Relaxed structures from a DFT study of AlMe3 adsorbed on GaN(0001), with three F for every four top Ga atoms

They can include metastable forms and reference structures, such as a clean host or a free molecule. Learned potentials proposed many of the starting structures, and made any amorphous part.

A slab (AlC3F9Ga48H18N48), relaxed in r2SCAN+rVV10 with the first 57 atoms held:
127
Lattice="11.0056 0 0 -5.5028 9.5311 0 0 0 32" pbc="T T F"
H 1.827 0.012 5
H -0.903 1.589 5
H 1.827 3.165 5
H 7.33 3.189 5
H 4.599 4.766 5
H 7.33 6.342 5
H 1.827 6.366 5
H -0.903 7.943 5
H 1.827 9.519 5
N 7.339 0.003 6.02
N 4.586 1.589 5.953
N 10.085 1.589 6.02
N 1.836 3.18 6.02
N 7.339 3.174 6.02
N -0.917 4.766 5.953
N 4.582 4.766 6.02
N -3.667 6.357 6.02
N 1.836 6.351 6.02
N -0.921 7.943 6.02
N 4.586 7.943 5.953
N -3.667 9.528 6.02
Ga 3.708 0.068 6.603
Ga 0.917 1.589 6.64
Ga 6.341 1.589 6.603
Ga 3.708 3.109 6.603
Ga -1.795 3.245 6.603
Ga 0.839 4.766 6.603
Ga 6.42 4.766 6.64
Ga -1.795 6.286 6.603
Ga 3.708 6.422 6.603
Ga 0.917 7.943 6.64
Ga 6.341 7.943 6.603
Ga 3.708 9.463 6.603
N 3.668 0 8.559
N 9.171 0 8.559
N 0.917 1.589 8.559
N 6.42 1.589 8.559
N -1.834 3.177 8.559
N 3.668 3.177 8.559
N 0.917 4.766 8.559
N 6.42 4.766 8.559
N -1.834 6.354 8.559
N 3.668 6.354 8.559
N -4.586 7.943 8.559
N 0.917 7.943 8.559
Ga 1.834 0 9.197
Ga 7.337 0 9.197
Ga -0.917 1.589 9.197
Ga 4.586 1.589 9.197
Ga 1.834 3.177 9.197
Ga 7.337 3.177 9.197
Ga -0.917 4.766 9.197
Ga 4.586 4.766 9.197
Ga -3.668 6.354 9.197
Ga 1.834 6.354 9.197
Ga -0.917 7.943 9.197
Ga 4.586 7.943 9.197
N 1.834 0.015 11.143
N 4.606 1.557 11.117
N 1.825 3.184 11.132
N -0.922 4.763 11.141
N 4.584 4.777 11.125
N 1.817 6.358 11.137
N -0.916 7.933 11.131
N 4.581 7.943 11.142
N 1.849 9.528 11.146
N -0.907 1.592 11.162
N 7.333 3.193 11.151
N 7.332 6.346 11.157
Ga 3.684 3.153 11.686
Ga 0.93 1.603 11.818
Ga 6.436 1.588 11.787
Ga -1.835 3.185 11.813
Ga 0.901 4.773 11.796
Ga 6.395 4.764 11.81
Ga -1.823 6.351 11.795
Ga 3.647 6.36 11.775
Ga 0.908 7.949 11.803
Ga -4.589 7.955 11.772
Ga -1.828 9.513 11.79
Ga 3.68 9.53 11.817
N 3.722 3.112 13.575
N 6.449 1.594 13.725
N -1.843 6.347 13.742
N 3.621 6.355 13.713
N -4.584 7.97 13.709
N 0.898 7.955 13.73
N -1.819 9.499 13.721
N 0.973 1.642 13.797
N 9.162 3.191 13.753
N 0.89 4.768 13.752
N 6.332 4.777 13.809
N 3.707 9.524 13.784
Ga 7.302 6.373 14.244
Ga 4.609 1.56 14.303
Ga 1.951 3.258 14.27
Ga 4.438 4.732 14.306
Ga 1.861 0.011 14.377
Ga -0.896 1.609 14.388
Ga 7.324 3.176 14.398
Ga 1.807 6.369 14.393
Ga -0.916 7.936 14.449
Ga 4.597 7.91 14.385
Ga 1.848 9.53 14.366
Ga -0.939 4.767 14.465
F 3.011 4.296 15.651
F 7.255 0.049 16.13
F -0.735 1.744 16.149
F 4.474 1.696 16.06
F -3.374 6.405 16.137
F 1.486 6.486 16.138
F 4.811 7.368 16.056
F -3.588 9.365 16.137
F 7.386 3.436 16.15
H -0.195 8.991 16.38
H -0.517 3.642 16.486
C -0.911 4.675 16.499
C -0.866 8.12 16.491
H -1.698 8.611 17.022
H -1.816 4.377 17.063
H -0.128 5.172 17.094
Al -1.903 6.445 17.067
H -0.154 7.58 17.143
C -2.229 6.446 18.953
H -2.78 7.342 19.25
H -2.83 5.583 19.251
H -1.306 6.421 19.538

A slab (AlC3F9Ga48H18N48), relaxed in r2SCAN+rVV10 with the first 57 atoms held:
127
Lattice="11.0056 0 0 -5.5028 9.5311 0 0 0 32" pbc="T T F"
H 1.827 0.012 5
H -0.903 1.589 5
H 1.827 3.165 5
H 7.33 3.189 5
H 4.599 4.766 5
H 7.33 6.342 5
H 1.827 6.366 5
H -0.903 7.943 5
H 1.827 9.519 5
N 7.339 0.003 6.02
N 4.586 1.589 5.953
N 10.085 1.589 6.02
N 1.836 3.18 6.02
N 7.339 3.174 6.02
N -0.917 4.766 5.953
N 4.582 4.766 6.02
N -3.667 6.357 6.02
N 1.836 6.351 6.02
N -0.921 7.943 6.02
N 4.586 7.943 5.953
N -3.667 9.528 6.02
Ga 3.708 0.068 6.603
Ga 0.917 1.589 6.64
Ga 6.341 1.589 6.603
Ga 3.708 3.109 6.603
Ga -1.795 3.245 6.603
Ga 0.839 4.766 6.603
Ga 6.42 4.766 6.64
Ga -1.795 6.286 6.603
Ga 3.708 6.422 6.603
Ga 0.917 7.943 6.64
Ga 6.341 7.943 6.603
Ga 3.708 9.463 6.603
N 3.668 0 8.559
N 9.171 0 8.559
N 0.917 1.589 8.559
N 6.42 1.589 8.559
N -1.834 3.177 8.559
N 3.668 3.177 8.559
N 0.917 4.766 8.559
N 6.42 4.766 8.559
N -1.834 6.354 8.559
N 3.668 6.354 8.559
N -4.586 7.943 8.559
N 0.917 7.943 8.559
Ga 1.834 0 9.197
Ga 7.337 0 9.197
Ga -0.917 1.589 9.197
Ga 4.586 1.589 9.197
Ga 1.834 3.177 9.197
Ga 7.337 3.177 9.197
Ga -0.917 4.766 9.197
Ga 4.586 4.766 9.197
Ga -3.668 6.354 9.197
Ga 1.834 6.354 9.197
Ga -0.917 7.943 9.197
Ga 4.586 7.943 9.197
N 1.848 0.005 11.146
N 4.592 1.582 11.128
N 10.08 1.577 11.147
N 1.796 3.175 11.115
N 7.343 3.183 11.143
N -0.926 4.775 11.136
N 4.594 4.768 11.125
N -3.656 6.357 11.15
N 1.835 6.357 11.146
N -0.914 7.952 11.148
N 1.842 9.523 11.147
N 4.586 7.932 11.154
Ga 3.638 3.174 11.686
Ga 3.683 0.004 11.827
Ga 0.908 1.579 11.795
Ga 6.428 1.582 11.76
Ga -1.817 3.184 11.79
Ga 0.899 4.773 11.788
Ga 6.423 4.772 11.765
Ga 3.666 6.34 11.802
Ga -1.809 6.367 11.82
Ga 0.911 7.943 11.823
Ga -4.58 7.952 11.783
Ga 3.672 9.515 11.823
N 3.582 3.18 13.579
N 0.896 1.575 13.73
N 6.429 1.597 13.716
N -1.83 3.184 13.734
N 0.873 4.771 13.717
N 6.423 4.775 13.739
N -4.563 7.956 13.729
N 3.711 0.062 13.791
N 3.684 6.282 13.765
N -1.81 6.382 13.773
N 0.918 7.941 13.75
N 3.682 9.485 13.789
Ga 4.595 1.717 14.259
Ga 1.79 3.179 14.305
Ga 7.341 3.166 14.268
Ga 4.575 4.645 14.292
Ga -3.652 6.383 14.254
Ga 1.853 0.025 14.389
Ga 10.083 1.57 14.386
Ga 1.826 6.34 14.358
Ga 4.61 7.885 14.41
Ga 1.832 9.511 14.389
Ga -0.925 4.775 14.461
Ga -0.888 7.987 14.58
F 5.021 3.221 15.631
F 7.197 0.247 16.127
F -0.949 1.749 16.146
F 2.006 3.267 16.06
F 1.794 6.286 16.128
F 4.869 7.418 16.095
F -3.621 9.457 16.144
F 7.61 3.379 16.167
F -3.453 6.002 16.162
H 0.354 4.61 16.465
C -0.746 4.676 16.506
C -0.879 8.123 16.529
H -0.771 9.176 16.796
H -0.022 7.597 16.948
H -0.901 3.709 17.025
H -1.821 7.787 16.963
Al 8.275 4.697 17.082
H -0.801 5.559 17.166
C 7.949 4.746 18.96
H 6.876 4.748 19.163
H -2.635 5.641 19.423
H 8.38 3.878 19.465

A slab (AlC3F9Ga48H18N48), relaxed in r2SCAN+rVV10 with the first 57 atoms held:
127
Lattice="11.0056 0 0 -5.5028 9.5311 0 0 0 32" pbc="T T F"
H 1.827 0.012 5
H -0.903 1.589 5
H 1.827 3.165 5
H 7.33 3.189 5
H 4.599 4.766 5
H 7.33 6.342 5
H 1.827 6.366 5
H -0.903 7.943 5
H 1.827 9.519 5
N 7.339 0.003 6.02
N 4.586 1.589 5.953
N 10.085 1.589 6.02
N 1.836 3.18 6.02
N 7.339 3.174 6.02
N -0.917 4.766 5.953
N 4.582 4.766 6.02
N -3.667 6.357 6.02
N 1.836 6.351 6.02
N -0.921 7.943 6.02
N 4.586 7.943 5.953
N -3.667 9.528 6.02
Ga 3.708 0.068 6.603
Ga 0.917 1.589 6.64
Ga 6.341 1.589 6.603
Ga 3.708 3.109 6.603
Ga -1.795 3.245 6.603
Ga 0.839 4.766 6.603
Ga 6.42 4.766 6.64
Ga -1.795 6.286 6.603
Ga 3.708 6.422 6.603
Ga 0.917 7.943 6.64
Ga 6.341 7.943 6.603
Ga 3.708 9.463 6.603
N 3.668 0 8.559
N 9.171 0 8.559
N 0.917 1.589 8.559
N 6.42 1.589 8.559
N -1.834 3.177 8.559
N 3.668 3.177 8.559
N 0.917 4.766 8.559
N 6.42 4.766 8.559
N -1.834 6.354 8.559
N 3.668 6.354 8.559
N -4.586 7.943 8.559
N 0.917 7.943 8.559
Ga 1.834 0 9.197
Ga 7.337 0 9.197
Ga -0.917 1.589 9.197
Ga 4.586 1.589 9.197
Ga 1.834 3.177 9.197
Ga 7.337 3.177 9.197
Ga -0.917 4.766 9.197
Ga 4.586 4.766 9.197
Ga -3.668 6.354 9.197
Ga 1.834 6.354 9.197
Ga -0.917 7.943 9.197
Ga 4.586 7.943 9.197
N -0.9 1.595 11.148
N 4.581 1.583 11.148
N 1.845 3.174 11.131
N 7.326 3.174 11.123
N -0.953 4.771 11.114
N 4.596 4.761 11.139
N 1.841 6.362 11.132
N 7.33 6.362 11.145
N -0.903 7.944 11.147
N 4.592 7.938 11.14
N 1.836 0.007 11.162
N 1.826 9.517 11.155
Ga 0.886 4.768 11.687
Ga 0.94 1.604 11.808
Ga 6.415 1.597 11.786
Ga 3.682 3.177 11.793
Ga 9.147 3.183 11.767
Ga 6.431 4.762 11.807
Ga 3.682 6.346 11.783
Ga -1.839 6.372 11.805
Ga -4.586 7.947 11.817
Ga 0.911 7.919 11.83
Ga -1.825 9.519 11.829
Ga 3.675 9.526 11.754
N 0.829 4.776 13.577
N 9.19 0.014 13.699
N 6.424 1.58 13.727
N 9.133 3.169 13.702
N 6.443 4.739 13.73
N 3.691 6.337 13.729
N -1.838 6.377 13.732
N 0.949 1.665 13.809
N 3.675 3.18 13.752
N 0.953 7.879 13.828
N 6.406 7.962 13.775
N -1.822 9.507 13.765
Ga -0.91 1.617 14.225
Ga 1.844 9.514 14.232
Ga 1.851 3.334 14.297
Ga -0.962 4.774 14.298
Ga 1.867 6.22 14.288
Ga 1.855 0.012 14.415
Ga 4.581 1.569 14.374
Ga 4.617 4.76 14.407
Ga 7.336 6.349 14.367
Ga 4.575 7.939 14.387
Ga 7.33 3.161 14.47
Ga -0.933 7.92 14.593
F 2.188 4.79 15.66
F -0.772 4.486 16.048
F 7.454 0.283 16.144
F 4.766 1.646 16.137
F 9.806 1.566 16.135
F -3.58 6.271 16.131
F 4.152 8.069 16.103
F 1.756 0.178 16.166
F 4.875 4.787 16.151
C 7.37 3.236 16.501
C -0.849 7.877 16.534
H 6.831 4.198 16.556
H -0.383 6.948 16.871
H -1.861 7.917 16.937
H -0.289 8.733 16.909
H 8.281 3.563 17.039
Al 8.338 1.468 17.071
H 6.631 2.665 17.096
C 8.516 1.144 18.941
H 9.07 0.217 19.107
H 7.546 1.046 19.432
H 9.06 1.948 19.442

A slab (F9Ga48H9N48), relaxed in r2SCAN+rVV10 with the first 57 atoms held:
114
Lattice="11.0056 0 0 -5.5028 9.5311 0 0 0 28" pbc="T T F"
H 1.827 0.012 5
H -0.903 1.589 5
H 1.827 3.165 5
H 7.33 3.189 5
H 4.599 4.766 5
H 7.33 6.342 5
H 1.827 6.366 5
H -0.903 7.943 5
H 1.827 9.519 5
N 7.339 0.003 6.02
N 4.586 1.589 5.953
N 10.085 1.589 6.02
N 1.836 3.18 6.02
N 7.339 3.174 6.02
N -0.917 4.766 5.953
N 4.582 4.766 6.02
N -3.667 6.357 6.02
N 1.836 6.351 6.02
N -0.921 7.943 6.02
N 4.586 7.943 5.953
N -3.667 9.528 6.02
Ga 3.708 0.068 6.603
Ga 0.917 1.589 6.64
Ga 6.341 1.589 6.603
Ga 3.708 3.109 6.603
Ga -1.795 3.245 6.603
Ga 0.839 4.766 6.603
Ga 6.42 4.766 6.64
Ga -1.795 6.286 6.603
Ga 3.708 6.422 6.603
Ga 0.917 7.943 6.64
Ga 6.341 7.943 6.603
Ga 3.708 9.463 6.603
N 3.668 0 8.559
N 9.171 0 8.559
N 0.917 1.589 8.559
N 6.42 1.589 8.559
N -1.834 3.177 8.559
N 3.668 3.177 8.559
N 0.917 4.766 8.559
N 6.42 4.766 8.559
N -1.834 6.354 8.559
N 3.668 6.354 8.559
N -4.586 7.943 8.559
N 0.917 7.943 8.559
Ga 1.834 0 9.197
Ga 7.337 0 9.197
Ga -0.917 1.589 9.197
Ga 4.586 1.589 9.197
Ga 1.834 3.177 9.197
Ga 7.337 3.177 9.197
Ga -0.917 4.766 9.197
Ga 4.586 4.766 9.197
Ga -3.668 6.354 9.197
Ga 1.834 6.354 9.197
Ga -0.917 7.943 9.197
Ga 4.586 7.943 9.197
N 1.831 0.027 11.119
N 4.622 1.574 11.122
N 1.843 3.162 11.14
N 4.61 4.776 11.119
N 1.824 6.331 11.109
N 7.319 6.355 11.14
N -0.932 7.922 11.109
N 4.555 7.966 11.122
N -0.915 1.595 11.194
N 7.341 3.182 11.194
N -0.914 4.772 11.175
N 1.832 9.528 11.156
Ga 3.705 3.17 11.716
Ga 3.656 6.357 11.727
Ga 0.901 7.915 11.737
Ga 6.395 7.971 11.716
Ga -1.825 9.522 11.728
Ga 0.931 1.593 11.844
Ga 0.94 4.748 11.807
Ga 6.417 4.78 11.843
Ga -1.861 6.365 11.807
Ga 9.155 0.003 11.851
Ga 6.43 1.577 11.851
Ga -1.824 3.195 11.859
N 3.802 3.159 13.61
N 3.63 6.355 13.629
N 0.854 7.833 13.62
N 6.338 8.05 13.61
N -1.814 9.498 13.63
N 0.978 1.598 13.838
N 0.992 4.702 13.771
N 6.398 4.823 13.837
N -1.928 6.388 13.771
N 6.438 1.547 13.853
N -1.8 3.235 13.859
N 3.623 9.526 13.852
Ga 4.546 1.521 14.336
Ga 4.508 4.81 14.312
Ga 4.546 7.875 14.336
Ga -3.591 9.486 14.313
Ga -0.896 1.595 14.438
Ga 2.051 3.158 14.382
Ga 7.332 3.199 14.438
Ga -0.849 4.884 14.351
Ga 1.843 6.359 14.39
Ga 7.21 6.532 14.383
Ga -0.917 7.952 14.39
Ga 1.727 9.346 14.426
F 3.051 4.598 15.644
F -3.046 8.12 15.644
F 3.142 1.727 15.667
F -0.205 6.001 15.748
F 5.431 6.759 15.665
F 2.459 7.745 15.664
F -0.021 9.178 15.664
F -0.752 1.503 16.197
F 7.185 3.281 16.197

The free adsorbate (AlC3H9), relaxed in r2SCAN+rVV10:
13
AlC3H9
Al -0.053 0 -0.028
C 0.519 1.688 -0.828
H 0.6 1.638 -1.916
H 1.518 1.953 -0.461
H -0.132 2.528 -0.576
C -1.089 0.001 1.627
H -1.722 0.885 1.736
H -0.412 0.004 2.49
H -1.72 -0.883 1.739
C 0.516 -1.69 -0.828
H 0.596 -1.64 -1.917
H 1.515 -1.956 -0.463
H -0.137 -2.529 -0.576
